Relaxed structures from a DFT study of H2 adsorbed on Ru(0001) precovered with 1.3 PhEt per nm²

They can include metastable forms and reference structures, such as a clean host or a free molecule. Learned potentials proposed many of the starting structures, and made any amorphous part.

A slab (C16H22Ru100), relaxed in rev-vdW-DF2 with the first 50 atoms held:
138
Lattice="13.5531 0 0 -6.7765 11.7373 0 0 0 25" pbc="T T F"
Ru 0 1.565 6
Ru 2.711 1.565 6
Ru 5.421 1.565 6
Ru 8.132 1.565 6
Ru 10.842 1.565 6
Ru -1.355 3.912 6
Ru 1.355 3.912 6
Ru 4.066 3.912 6
Ru 6.777 3.912 6
Ru 9.487 3.912 6
Ru -2.711 6.26 6
Ru 0 6.26 6
Ru 2.711 6.26 6
Ru 5.421 6.26 6
Ru 8.132 6.26 6
Ru -4.066 8.607 6
Ru -1.355 8.607 6
Ru 1.355 8.607 6
Ru 4.066 8.607 6
Ru 6.776 8.607 6
Ru -5.421 10.955 6
Ru -2.711 10.955 6
Ru 0 10.955 6
Ru 2.711 10.955 6
Ru 5.421 10.955 6
Ru 1.355 0.782 8.138
Ru 4.066 0.782 8.138
Ru 6.777 0.782 8.138
Ru 9.487 0.782 8.138
Ru 12.198 0.782 8.138
Ru 0 3.13 8.138
Ru 2.711 3.13 8.138
Ru 5.421 3.13 8.138
Ru 8.132 3.13 8.138
Ru 10.843 3.13 8.138
Ru -1.355 5.477 8.138
Ru 1.355 5.477 8.138
Ru 4.066 5.477 8.138
Ru 6.777 5.477 8.138
Ru 9.487 5.477 8.138
Ru -2.711 7.825 8.138
Ru 0 7.825 8.138
Ru 2.711 7.825 8.138
Ru 5.421 7.825 8.138
Ru 8.132 7.825 8.138
Ru -4.066 10.172 8.138
Ru -1.355 10.172 8.138
Ru 1.355 10.172 8.138
Ru 4.066 10.172 8.138
Ru 6.777 10.172 8.138
Ru 8.131 1.57 10.246
Ru 0.002 6.258 10.248
Ru 5.414 10.959 10.25
Ru 0.001 1.56 10.28
Ru 2.709 1.56 10.284
Ru 5.425 1.57 10.272
Ru 10.841 1.569 10.288
Ru -1.349 3.918 10.29
Ru 1.355 3.917 10.28
Ru 4.065 3.914 10.276
Ru 6.782 3.905 10.278
Ru 9.485 3.91 10.269
Ru -2.711 6.266 10.273
Ru 2.706 6.258 10.278
Ru 5.422 6.258 10.293
Ru 8.131 6.261 10.277
Ru -4.075 8.612 10.275
Ru -1.359 8.605 10.276
Ru 1.358 8.598 10.287
Ru 4.075 8.609 10.278
Ru 6.777 8.6 10.261
Ru 2.71 10.949 10.275
Ru -5.42 10.957 10.271
Ru -2.709 10.955 10.272
Ru 0.002 10.956 10.262
Ru 1.373 0.8 12.334
Ru 4.037 0.761 12.327
Ru 12.216 0.794 12.324
Ru 0.005 3.078 12.347
Ru 2.746 3.093 12.332
Ru 5.387 3.146 12.349
Ru 10.861 3.127 12.333
Ru 4.112 5.47 12.335
Ru 6.771 5.508 12.337
Ru 9.464 5.513 12.325
Ru 5.409 7.805 12.336
Ru 8.139 7.808 12.331
Ru -2.76 7.858 12.34
Ru 4.069 10.147 12.321
Ru -4.028 10.178 12.331
Ru -1.39 10.181 12.32
Ru 1.377 10.165 12.329
Ru 6.746 0.765 12.367
Ru 9.508 0.764 12.369
Ru 8.155 3.179 12.443
Ru 1.403 5.434 12.443
Ru -1.373 5.472 12.367
Ru -0.003 7.859 12.361
Ru 2.76 7.855 12.358
Ru 6.789 10.176 12.427
H 7.083 9.769 14.07
H 6.562 10.559 14.088
C 6.798 2.259 14.401
C 1.339 7.022 14.395
C 8.205 0.217 14.482
C 6.894 0.818 14.505
C 9.391 1.025 14.514
C 9.246 2.473 14.482
C 0.257 4.82 14.469
C -1.056 5.446 14.504
C -1.138 6.881 14.481
C 0.054 7.688 14.496
C 7.959 3.119 14.587
C 1.473 5.587 14.59
H 5.825 2.704 14.676
H 2.751 3.017 14.71
H 9.445 5.555 14.657
H 2.225 7.625 14.668
H 10.13 3.05 14.785
H 0.295 3.76 14.757
H -2.083 7.353 14.783
H 1.519 10.901 14.78
H 6.056 0.26 14.93
H 10.308 0.608 14.937
H 6.948 4.992 14.881
H 3.6 5.449 14.872
H 0.007 8.688 14.935
H -1.873 4.881 14.956
C 7.74 4.395 15.383
C 2.675 5.105 15.385
C 2.755 3.61 15.649
C 8.963 5.265 15.618
H 8.681 6.205 16.113
H 3.689 3.361 16.175
H 9.718 4.76 16.241
H 1.915 3.251 16.263
H 7.317 4.105 16.366
H 2.661 5.639 16.356

A slab (C16H22Ru100), relaxed in rev-vdW-DF2 with the first 50 atoms held:
138
Lattice="13.5531 0 0 -6.7765 11.7373 0 0 0 25" pbc="T T F"
Ru 0 1.565 6
Ru 2.711 1.565 6
Ru 5.421 1.565 6
Ru 8.132 1.565 6
Ru 10.842 1.565 6
Ru -1.355 3.912 6
Ru 1.355 3.912 6
Ru 4.066 3.912 6
Ru 6.777 3.912 6
Ru 9.487 3.912 6
Ru -2.711 6.26 6
Ru 0 6.26 6
Ru 2.711 6.26 6
Ru 5.421 6.26 6
Ru 8.132 6.26 6
Ru -4.066 8.607 6
Ru -1.355 8.607 6
Ru 1.355 8.607 6
Ru 4.066 8.607 6
Ru 6.776 8.607 6
Ru -5.421 10.955 6
Ru -2.711 10.955 6
Ru 0 10.955 6
Ru 2.711 10.955 6
Ru 5.421 10.955 6
Ru 1.355 0.782 8.138
Ru 4.066 0.782 8.138
Ru 6.777 0.782 8.138
Ru 9.487 0.782 8.138
Ru 12.198 0.782 8.138
Ru 0 3.13 8.138
Ru 2.711 3.13 8.138
Ru 5.421 3.13 8.138
Ru 8.132 3.13 8.138
Ru 10.843 3.13 8.138
Ru -1.355 5.477 8.138
Ru 1.355 5.477 8.138
Ru 4.066 5.477 8.138
Ru 6.777 5.477 8.138
Ru 9.487 5.477 8.138
Ru -2.711 7.825 8.138
Ru 0 7.825 8.138
Ru 2.711 7.825 8.138
Ru 5.421 7.825 8.138
Ru 8.132 7.825 8.138
Ru -4.066 10.172 8.138
Ru -1.355 10.172 8.138
Ru 1.355 10.172 8.138
Ru 4.066 10.172 8.138
Ru 6.777 10.172 8.138
Ru 10.841 1.557 10.248
Ru 4.065 8.606 10.243
Ru -2.712 10.956 10.247
Ru -0.008 1.571 10.278
Ru 2.714 1.562 10.278
Ru 5.419 1.561 10.278
Ru 8.136 1.569 10.278
Ru -1.351 3.916 10.263
Ru 1.355 3.913 10.289
Ru 4.066 3.915 10.277
Ru 6.777 3.911 10.288
Ru 9.484 3.913 10.271
Ru -2.71 6.252 10.277
Ru -0.002 6.26 10.276
Ru 2.716 6.263 10.276
Ru 5.415 6.262 10.275
Ru 8.132 6.263 10.273
Ru -4.061 8.604 10.276
Ru -1.359 8.604 10.277
Ru 1.358 8.606 10.266
Ru 6.779 8.608 10.261
Ru -5.416 10.957 10.289
Ru -0.005 10.957 10.287
Ru 2.707 10.953 10.287
Ru 5.427 10.953 10.281
Ru 9.467 0.798 12.323
Ru 12.221 0.794 12.321
Ru 0.027 3.127 12.334
Ru 8.103 3.134 12.335
Ru 2.691 3.169 12.334
Ru 5.436 3.174 12.332
Ru -1.339 5.494 12.334
Ru 1.327 5.454 12.333
Ru 6.804 5.46 12.332
Ru 9.461 5.503 12.333
Ru -2.709 7.766 12.348
Ru -0.014 7.79 12.322
Ru 8.141 7.788 12.322
Ru 1.354 10.187 12.34
Ru 6.781 10.188 12.334
Ru 1.303 0.811 12.353
Ru 4.07 0.833 12.409
Ru 6.827 0.808 12.353
Ru 10.838 3.138 12.426
Ru 4.066 5.434 12.352
Ru 2.672 7.799 12.41
Ru 5.452 7.81 12.371
Ru -4.09 10.15 12.368
Ru -1.331 10.153 12.367
Ru 4.069 10.204 12.368
H 10.685 2.718 14.086
H 11.001 3.612 14.069
C 2.816 0.024 14.429
C 5.279 0.047 14.435
C 3.963 7.155 14.44
C 2.762 9.306 14.429
C 5.237 7.841 14.513
C 2.703 7.861 14.549
C 5.241 9.281 14.481
C -2.71 9.618 14.476
C 4.013 10.03 14.513
C -3.969 10.315 14.509
C -1.463 10.337 14.508
C 4.041 0.79 14.55
H 1.884 0.544 14.71
H 6.2 0.582 14.721
H 3.957 6.089 14.725
H 1.855 9.864 14.717
H -2.701 8.56 14.772
H 6.161 9.802 14.779
H 6.092 7.314 14.944
H 0.599 7.671 14.943
H -4.836 9.814 14.947
H 4.014 11.04 14.932
H 3.142 2.694 14.966
H 4.912 2.7 15
H 1.492 6.153 15.025
H -0.591 9.856 14.959
C 4.023 2.106 15.292
C 1.553 7.226 15.295
C 3.993 1.913 16.814
C 1.682 7.386 16.815
H 3.098 1.352 17.123
H 1.709 8.449 17.101
H 4.878 1.357 17.159
H 2.606 6.915 17.183
H 3.98 2.885 17.33
H 0.831 6.916 17.33

A slab (C16H22Ru100), relaxed in rev-vdW-DF2 with the first 50 atoms held:
138
Lattice="13.5531 0 0 -6.7765 11.7373 0 0 0 25" pbc="T T F"
Ru 0 1.565 6
Ru 2.711 1.565 6
Ru 5.421 1.565 6
Ru 8.132 1.565 6
Ru 10.842 1.565 6
Ru -1.355 3.912 6
Ru 1.355 3.912 6
Ru 4.066 3.912 6
Ru 6.777 3.912 6
Ru 9.487 3.912 6
Ru -2.711 6.26 6
Ru 0 6.26 6
Ru 2.711 6.26 6
Ru 5.421 6.26 6
Ru 8.132 6.26 6
Ru -4.066 8.607 6
Ru -1.355 8.607 6
Ru 1.355 8.607 6
Ru 4.066 8.607 6
Ru 6.776 8.607 6
Ru -5.421 10.955 6
Ru -2.711 10.955 6
Ru 0 10.955 6
Ru 2.711 10.955 6
Ru 5.421 10.955 6
Ru 1.355 0.782 8.138
Ru 4.066 0.782 8.138
Ru 6.777 0.782 8.138
Ru 9.487 0.782 8.138
Ru 12.198 0.782 8.138
Ru 0 3.13 8.138
Ru 2.711 3.13 8.138
Ru 5.421 3.13 8.138
Ru 8.132 3.13 8.138
Ru 10.843 3.13 8.138
Ru -1.355 5.477 8.138
Ru 1.355 5.477 8.138
Ru 4.066 5.477 8.138
Ru 6.777 5.477 8.138
Ru 9.487 5.477 8.138
Ru -2.711 7.825 8.138
Ru 0 7.825 8.138
Ru 2.711 7.825 8.138
Ru 5.421 7.825 8.138
Ru 8.132 7.825 8.138
Ru -4.066 10.172 8.138
Ru -1.355 10.172 8.138
Ru 1.355 10.172 8.138
Ru 4.066 10.172 8.138
Ru 6.777 10.172 8.138
Ru 6.778 3.911 10.244
Ru -1.352 8.607 10.246
Ru 0 1.56 10.267
Ru 2.706 1.57 10.271
Ru 5.425 1.567 10.266
Ru 8.127 1.571 10.283
Ru 10.846 1.569 10.276
Ru -1.355 3.913 10.289
Ru 1.356 3.917 10.282
Ru 4.065 3.916 10.269
Ru 9.479 3.912 10.281
Ru -2.702 6.257 10.288
Ru -0.005 6.263 10.282
Ru 2.703 6.26 10.277
Ru 5.415 6.261 10.274
Ru 8.135 6.259 10.272
Ru -4.072 8.615 10.266
Ru 1.347 8.61 10.279
Ru 4.079 8.616 10.271
Ru 6.776 8.6 10.254
Ru 2.713 10.946 10.291
Ru -5.422 10.96 10.284
Ru -2.718 10.956 10.28
Ru 0.002 10.951 10.289
Ru 5.413 10.962 10.255
Ru 1.382 0.808 12.335
Ru 4.037 0.799 12.321
Ru 6.785 0.773 12.337
Ru 9.515 0.753 12.332
Ru 12.193 0.799 12.333
Ru 0.011 3.128 12.344
Ru 2.683 3.115 12.334
Ru 10.889 3.122 12.334
Ru 1.386 5.442 12.337
Ru 4.028 5.5 12.336
Ru 9.492 5.473 12.34
Ru 2.762 7.816 12.331
Ru 5.411 7.837 12.32
Ru 8.117 7.835 12.311
Ru -4.081 10.206 12.337
Ru 1.398 10.19 12.345
Ru 4.057 10.165 12.331
Ru 5.398 3.118 12.364
Ru 8.18 3.094 12.447
Ru -1.355 5.426 12.359
Ru 6.773 5.511 12.361
Ru -2.743 7.812 12.358
Ru 0.055 7.806 12.443
Ru -1.359 10.201 12.367
Ru 6.785 10.17 12.431
H 6.406 10.602 14.044
H 7.05 9.886 14.098
C 8.116 4.625 14.405
C -1.318 7.11 14.404
C 6.953 2.464 14.466
C 5.662 3.135 14.505
C 5.635 4.572 14.478
C 6.853 5.337 14.496
C -2.556 7.861 14.494
C -0.004 9.183 14.469
C -2.487 9.299 14.474
C -1.22 9.977 14.51
H 9.464 0.605 14.635
C 8.198 3.186 14.597
C -0.023 7.744 14.592
H 9.021 5.19 14.691
H -1.371 6.042 14.682
H 2.849 7.925 14.663
H 6.959 1.402 14.754
H 4.704 5.076 14.77
H 0.925 9.701 14.75
H -3.381 9.863 14.77
H 4.812 2.6 14.936
H 10.312 3.024 14.938
H 1.166 5.988 14.931
H 6.842 6.343 14.924
H -3.433 7.383 14.937
H -1.173 10.977 14.948
C 9.372 2.662 15.406
C 1.008 6.979 15.405
C 9.447 1.156 15.602
C 2.347 7.667 15.621
H 10.371 0.88 16.128
H 8.592 0.768 16.179
H 3.038 7.006 16.164
H 2.249 8.602 16.194
H 9.326 3.145 16.403
H 0.555 6.769 16.394

A slab (C16H22Ru100), relaxed in rev-vdW-DF2 with the first 50 atoms held:
138
Lattice="13.5531 0 0 -6.7765 11.7373 0 0 0 25" pbc="T T F"
Ru 0 1.565 6
Ru 2.711 1.565 6
Ru 5.421 1.565 6
Ru 8.132 1.565 6
Ru 10.842 1.565 6
Ru -1.355 3.912 6
Ru 1.355 3.912 6
Ru 4.066 3.912 6
Ru 6.777 3.912 6
Ru 9.487 3.912 6
Ru -2.711 6.26 6
Ru 0 6.26 6
Ru 2.711 6.26 6
Ru 5.421 6.26 6
Ru 8.132 6.26 6
Ru -4.066 8.607 6
Ru -1.355 8.607 6
Ru 1.355 8.607 6
Ru 4.066 8.607 6
Ru 6.776 8.607 6
Ru -5.421 10.955 6
Ru -2.711 10.955 6
Ru 0 10.955 6
Ru 2.711 10.955 6
Ru 5.421 10.955 6
Ru 1.355 0.782 8.138
Ru 4.066 0.782 8.138
Ru 6.777 0.782 8.138
Ru 9.487 0.782 8.138
Ru 12.198 0.782 8.138
Ru 0 3.13 8.138
Ru 2.711 3.13 8.138
Ru 5.421 3.13 8.138
Ru 8.132 3.13 8.138
Ru 10.843 3.13 8.138
Ru -1.355 5.477 8.138
Ru 1.355 5.477 8.138
Ru 4.066 5.477 8.138
Ru 6.777 5.477 8.138
Ru 9.487 5.477 8.138
Ru -2.711 7.825 8.138
Ru 0 7.825 8.138
Ru 2.711 7.825 8.138
Ru 5.421 7.825 8.138
Ru 8.132 7.825 8.138
Ru -4.066 10.172 8.138
Ru -1.355 10.172 8.138
Ru 1.355 10.172 8.138
Ru 4.066 10.172 8.138
Ru 6.777 10.172 8.138
Ru 10.842 1.567 10.244
Ru -0.001 1.559 10.274
Ru 2.71 1.566 10.268
Ru 5.416 1.559 10.267
Ru 8.131 1.565 10.278
Ru -1.36 3.911 10.28
Ru 1.352 3.915 10.287
Ru 4.067 3.911 10.26
Ru 6.775 3.911 10.289
Ru 9.486 3.906 10.28
Ru -2.71 6.258 10.258
Ru -0.003 6.267 10.281
Ru 2.709 6.255 10.277
Ru 5.414 6.26 10.286
Ru 8.134 6.265 10.286
Ru -4.074 8.612 10.266
Ru -1.353 8.608 10.274
Ru 1.351 8.608 10.274
Ru 4.069 8.612 10.278
Ru 6.776 8.597 10.264
Ru 2.719 10.945 10.282
Ru 5.413 10.948 10.273
Ru -5.414 10.965 10.255
Ru -2.714 10.954 10.285
Ru 0 10.956 10.266
Ru 1.371 0.772 12.318
Ru 6.774 0.752 12.315
Ru -0.005 3.165 12.336
Ru 8.132 3.164 12.343
Ru -1.348 5.526 12.328
Ru 1.323 5.506 12.33
Ru 4.061 5.505 12.327
Ru 6.805 5.496 12.332
Ru 9.477 5.52 12.326
Ru -2.715 7.83 12.333
Ru 0.007 7.829 12.344
Ru 2.705 7.827 12.338
Ru 5.417 7.801 12.334
Ru 8.146 7.802 12.333
Ru -4.053 10.138 12.322
Ru -1.351 10.136 12.328
Ru 1.33 10.148 12.329
Ru 4.04 10.123 12.344
Ru 4.075 0.729 12.448
Ru 9.464 0.766 12.367
Ru 12.211 0.777 12.352
Ru 5.467 3.143 12.43
Ru 2.657 3.154 12.422
Ru 10.846 3.188 12.424
Ru 6.787 10.14 12.415
H 6.392 9.759 14.04
H 7.193 10.296 14.073
C 9.575 2.436 14.436
C 12.034 2.468 14.435
C 10.831 0.295 14.476
C 9.571 0.987 14.51
C 12.079 1.016 14.491
C 3.29 1.115 14.515
C 5.472 2.322 14.517
C 2.589 2.401 14.508
C 3.336 3.624 14.507
C 4.796 3.585 14.514
C 4.725 1.057 14.563
C 10.797 3.202 14.567
H -0.605 3.012 14.725
H 8.648 2.96 14.725
H 4.065 10.977 14.777
H 2.746 0.257 14.924
H 12.954 0.542 14.941
H 6.484 2.295 14.934
H 1.579 2.418 14.926
H 2.855 4.525 14.897
H 5.321 4.457 14.912
H 8.708 0.483 14.953
H -1.889 5.121 14.989
H 9.897 5.114 14.957
H -0.359 11.517 14.97
H -1.919 10.703 15.069
C 10.778 4.528 15.289
C -1.402 11.648 15.316
C 5.354 0.142 16.834
C 10.749 4.356 16.813
H 5.886 1.067 17.103
H 9.856 3.796 17.13
H 4.322 0.229 17.204
H -1.918 3.806 17.165
H -2.82 5.334 17.314
H -0.939 11.044 17.36

A slab (C16H22Ru100), relaxed in rev-vdW-DF2 with the first 50 atoms held:
138
Lattice="13.5531 0 0 -6.7765 11.7373 0 0 0 25" pbc="T T F"
Ru 0 1.565 6
Ru 2.711 1.565 6
Ru 5.421 1.565 6
Ru 8.132 1.565 6
Ru 10.842 1.565 6
Ru -1.355 3.912 6
Ru 1.355 3.912 6
Ru 4.066 3.912 6
Ru 6.777 3.912 6
Ru 9.487 3.912 6
Ru -2.711 6.26 6
Ru 0 6.26 6
Ru 2.711 6.26 6
Ru 5.421 6.26 6
Ru 8.132 6.26 6
Ru -4.066 8.607 6
Ru -1.355 8.607 6
Ru 1.355 8.607 6
Ru 4.066 8.607 6
Ru 6.776 8.607 6
Ru -5.421 10.955 6
Ru -2.711 10.955 6
Ru 0 10.955 6
Ru 2.711 10.955 6
Ru 5.421 10.955 6
Ru 1.355 0.782 8.138
Ru 4.066 0.782 8.138
Ru 6.777 0.782 8.138
Ru 9.487 0.782 8.138
Ru 12.198 0.782 8.138
Ru 0 3.13 8.138
Ru 2.711 3.13 8.138
Ru 5.421 3.13 8.138
Ru 8.132 3.13 8.138
Ru 10.843 3.13 8.138
Ru -1.355 5.477 8.138
Ru 1.355 5.477 8.138
Ru 4.066 5.477 8.138
Ru 6.777 5.477 8.138
Ru 9.487 5.477 8.138
Ru -2.711 7.825 8.138
Ru 0 7.825 8.138
Ru 2.711 7.825 8.138
Ru 5.421 7.825 8.138
Ru 8.132 7.825 8.138
Ru -4.066 10.172 8.138
Ru -1.355 10.172 8.138
Ru 1.355 10.172 8.138
Ru 4.066 10.172 8.138
Ru 6.777 10.172 8.138
Ru 10.841 1.563 10.243
Ru 4.064 3.913 10.246
Ru 0.003 1.566 10.262
Ru 2.716 1.558 10.276
Ru 5.417 1.559 10.277
Ru 8.133 1.565 10.266
Ru -1.351 3.91 10.273
Ru 1.359 3.915 10.291
Ru 6.774 3.916 10.288
Ru 9.486 3.908 10.278
Ru -2.711 6.262 10.265
Ru -0.001 6.262 10.286
Ru 2.711 6.257 10.279
Ru 5.423 6.256 10.279
Ru 8.133 6.261 10.285
Ru -4.064 8.606 10.274
Ru -1.359 8.606 10.273
Ru 1.355 8.611 10.283
Ru 4.066 8.608 10.277
Ru 6.778 8.608 10.281
Ru -2.71 10.949 10.283
Ru -5.423 10.954 10.266
Ru 0.001 10.954 10.268
Ru 2.716 10.958 10.275
Ru 5.417 10.955 10.274
Ru 1.362 0.743 12.322
Ru 4.066 0.723 12.348
Ru 6.762 0.745 12.323
Ru 0.004 3.143 12.335
Ru 8.131 3.139 12.341
Ru -1.347 5.511 12.329
Ru 9.478 5.509 12.33
Ru -2.709 7.821 12.341
Ru 0.002 7.825 12.341
Ru 8.132 7.828 12.342
Ru 2.693 7.866 12.332
Ru 5.437 7.869 12.331
Ru 1.324 10.149 12.332
Ru -4.073 10.176 12.341
Ru -1.353 10.171 12.338
Ru 6.811 10.152 12.332
Ru 9.447 0.757 12.408
Ru 12.228 0.766 12.367
Ru 2.686 3.106 12.369
Ru 5.444 3.111 12.366
Ru 10.847 3.164 12.371
Ru 1.306 5.505 12.357
Ru 4.069 5.528 12.409
Ru 6.828 5.5 12.355
Ru 4.068 10.129 12.351
C 10.766 0.122 14.435
C 9.51 2.242 14.431
C 2.817 4.745 14.431
C 5.279 4.735 14.438
C 9.488 0.795 14.547
C 12.023 0.84 14.508
C 11.989 2.282 14.478
C 4.039 2.584 14.481
C 10.743 2.998 14.517
C 2.791 3.297 14.512
C 5.296 3.287 14.507
C 4.052 5.493 14.552
H 8.589 2.775 14.722
H 1.892 5.276 14.712
H 6.208 5.259 14.721
H 4.011 10.793 14.719
H 4.035 1.527 14.777
H -0.657 2.826 14.777
H 12.889 0.336 14.944
H 1.916 2.809 14.947
H 10.717 4.007 14.935
H 3.179 7.414 14.95
H 7.392 0.564 14.962
H 6.161 2.795 14.959
H 4.949 7.396 14.98
H 1.531 10.795 14.986
C 8.357 0.122 15.288
C 4.053 6.817 15.28
H 0.757 8.296 15.85
H 0.913 8.289 16.587
C 8.503 0.233 16.811
C 4.022 6.643 16.804
H 8.524 1.286 17.131
H 3.119 6.099 17.12
H 2.661 11.497 17.15
H 4.9 6.078 17.154
H 4.023 7.621 17.307
H 0.888 11.473 17.319

A slab (C16H22Ru100), relaxed in rev-vdW-DF2 with the first 50 atoms held:
138
Lattice="13.5531 0 0 -6.7765 11.7373 0 0 0 25" pbc="T T F"
Ru 0 1.565 6
Ru 2.711 1.565 6
Ru 5.421 1.565 6
Ru 8.132 1.565 6
Ru 10.842 1.565 6
Ru -1.355 3.912 6
Ru 1.355 3.912 6
Ru 4.066 3.912 6
Ru 6.777 3.912 6
Ru 9.487 3.912 6
Ru -2.711 6.26 6
Ru 0 6.26 6
Ru 2.711 6.26 6
Ru 5.421 6.26 6
Ru 8.132 6.26 6
Ru -4.066 8.607 6
Ru -1.355 8.607 6
Ru 1.355 8.607 6
Ru 4.066 8.607 6
Ru 6.776 8.607 6
Ru -5.421 10.955 6
Ru -2.711 10.955 6
Ru 0 10.955 6
Ru 2.711 10.955 6
Ru 5.421 10.955 6
Ru 1.355 0.782 8.138
Ru 4.066 0.782 8.138
Ru 6.777 0.782 8.138
Ru 9.487 0.782 8.138
Ru 12.198 0.782 8.138
Ru 0 3.13 8.138
Ru 2.711 3.13 8.138
Ru 5.421 3.13 8.138
Ru 8.132 3.13 8.138
Ru 10.843 3.13 8.138
Ru -1.355 5.477 8.138
Ru 1.355 5.477 8.138
Ru 4.066 5.477 8.138
Ru 6.777 5.477 8.138
Ru 9.487 5.477 8.138
Ru -2.711 7.825 8.138
Ru 0 7.825 8.138
Ru 2.711 7.825 8.138
Ru 5.421 7.825 8.138
Ru 8.132 7.825 8.138
Ru -4.066 10.172 8.138
Ru -1.355 10.172 8.138
Ru 1.355 10.172 8.138
Ru 4.066 10.172 8.138
Ru 6.777 10.172 8.138
Ru 8.13 1.569 10.246
Ru 0.001 6.259 10.247
Ru 0.001 1.563 10.284
Ru 2.709 1.558 10.277
Ru 5.424 1.569 10.272
Ru 10.839 1.568 10.279
Ru -1.349 3.915 10.29
Ru 1.353 3.915 10.28
Ru 4.063 3.915 10.275
Ru 6.781 3.905 10.276
Ru 9.485 3.911 10.267
Ru -2.713 6.267 10.275
Ru 2.705 6.26 10.28
Ru 5.423 6.258 10.286
Ru 8.127 6.26 10.27
Ru -4.073 8.61 10.279
Ru -1.363 8.607 10.276
Ru 1.358 8.6 10.289
Ru 4.07 8.606 10.282
Ru 6.776 8.608 10.278
Ru -5.426 10.954 10.277
Ru -2.712 10.957 10.266
Ru 0.001 10.954 10.261
Ru 2.71 10.952 10.27
Ru 5.421 10.952 10.267
Ru 1.359 0.782 12.338
Ru 4.031 0.759 12.326
Ru 12.225 0.785 12.327
Ru 0 3.078 12.347
Ru 2.743 3.093 12.332
Ru 5.384 3.144 12.343
Ru 10.859 3.127 12.332
Ru 4.111 5.468 12.335
Ru 6.77 5.509 12.336
Ru 9.46 5.508 12.326
Ru 5.416 7.818 12.341
Ru 8.132 7.822 12.334
Ru -2.76 7.858 12.342
Ru 4.085 10.145 12.328
Ru -4.051 10.173 12.336
Ru -1.393 10.184 12.319
Ru 1.371 10.17 12.331
Ru 6.74 0.766 12.377
Ru 9.511 0.762 12.369
Ru 8.151 3.174 12.427
Ru 1.399 5.435 12.44
Ru -1.375 5.472 12.366
Ru -0.005 7.862 12.365
Ru 2.757 7.856 12.357
Ru 6.773 10.174 12.363
C 6.788 2.201 14.405
C 1.331 7.025 14.399
C 8.216 0.174 14.471
C 6.899 0.764 14.513
C 9.394 0.996 14.515
C 9.236 2.439 14.483
C 0.241 4.828 14.472
C -1.068 5.459 14.504
C -1.145 6.894 14.478
C 0.05 7.697 14.499
C 7.944 3.076 14.572
C 1.46 5.589 14.59
H 5.812 2.637 14.681
H 2.725 3.012 14.693
H 9.409 5.529 14.656
H 2.22 7.624 14.669
H 10.114 3.024 14.788
H 0.275 3.768 14.761
H -2.088 7.369 14.779
H 1.542 10.859 14.77
H 6.07 0.192 14.936
H 10.315 0.584 14.934
H 6.918 4.942 14.868
H 3.588 5.441 14.861
H 0.007 8.696 14.94
H -1.891 4.898 14.951
H 6.529 9.919 15.083
H 6.966 10.538 15.067
C 7.713 4.349 15.372
C 2.663 5.1 15.378
C 2.738 3.603 15.635
C 8.929 5.227 15.614
H 8.639 6.16 16.118
H 3.674 3.347 16.153
H 9.687 4.723 16.233
H 1.899 3.245 16.251
H 7.287 4.056 16.353
H 2.658 5.628 16.352
